Relaxed surfaces of AgBr (P63mc)

Miller indices refer to the conventional cell with roughly a = 4.4 Å, c = 7.1 Å. A slab's termination, or an adsorbate's site, needn't be the most stable one. Unless it was free, the lattice is the bulk crystal's, which may come from another functional.

A (11-20) slab (14 Ag and 14 Br atoms), relaxed in r2SCAN:
28
Lattice="7.1151 0 0 0 7.7025 0 0 0 27.7411" pbc="T T F"
Br 2.316 1.233 7.264
Br 5.874 6.469 7.264
Ag 0.001 0.717 8.513
Ag 3.559 6.985 8.513
Ag 3.647 2.136 9.31
Ag 0.089 5.566 9.31
Br 6.169 2.904 9.665
Br 2.611 4.798 9.665
Ag 0.084 1.258 11.495
Ag 3.642 6.445 11.495
Br 2.788 1.266 11.755
Br 6.346 6.436 11.755
Br 6.466 2.488 13.871
Ag 3.787 2.691 13.871
Ag 0.229 5.012 13.871
Br 2.909 5.215 13.871
Br 2.788 1.266 15.986
Br 6.346 6.436 15.986
Ag 0.084 1.258 16.246
Ag 3.642 6.445 16.246
Br 6.169 2.904 18.076
Br 2.611 4.798 18.076
Ag 3.647 2.136 18.431
Ag 0.089 5.566 18.431
Ag 0.001 0.717 19.228
Ag 3.559 6.985 19.228
Br 2.316 1.233 20.477
Br 5.874 6.469 20.477

A (10-12) slab (24 Ag and 24 Br atoms), relaxed in r2SCAN with the first 22 atoms held:
48
Lattice="8.8941 0 0 0 10.4859 0 0 0 30.0794" pbc="T T F"
Ag 0 1.049 11.555
Ag 4.447 1.049 11.555
Br 2.224 10.022 11.81
Br 6.671 10.022 11.81
Ag 0 5.349 12.426
Ag 4.447 5.349 12.426
Br 0 2.893 13.552
Br 4.447 2.893 13.552
Ag 2.224 8.706 14.169
Ag 6.671 8.706 14.169
Br 0 7.193 14.423
Br 4.447 7.193 14.423
Ag 2.224 2.52 15.04
Ag 6.671 2.52 15.04
Br 2.224 0.064 16.165
Br 6.671 0.064 16.165
Ag 0 5.877 16.782
Ag 4.447 5.877 16.782
Br 2.224 4.364 17.036
Br 6.671 4.364 17.036
Ag 0 10.177 17.653
Ag 4.447 10.177 17.653
Br 4.447 8.289 8.062
Br 0 8.289 8.273
Ag 0 0.227 8.83
Br 4.447 1.829 8.944
Br 0 2.692 9.371
Ag 2.37 8.509 9.539
Ag 6.524 8.509 9.539
Ag 2.925 3.561 10.068
Ag 5.969 3.561 10.068
Br 2.208 5.852 10.961
Br 6.686 5.852 10.961
Br 0 7.706 18.78
Br 4.447 7.732 18.785
Br 4.447 1.906 19.263
Ag 1.994 3.222 19.517
Ag 6.9 3.222 19.517
Br 0 1.452 19.71
Ag 2.172 7.502 20.456
Ag 6.722 7.502 20.456
Ag 4.447 10.231 20.724
Ag 0 4.994 21.079
Br 2.479 5.007 21.44
Br 6.415 5.007 21.44
Ag 0 9.702 21.454
Br 2.42 9.418 22.279
Br 6.474 9.418 22.279
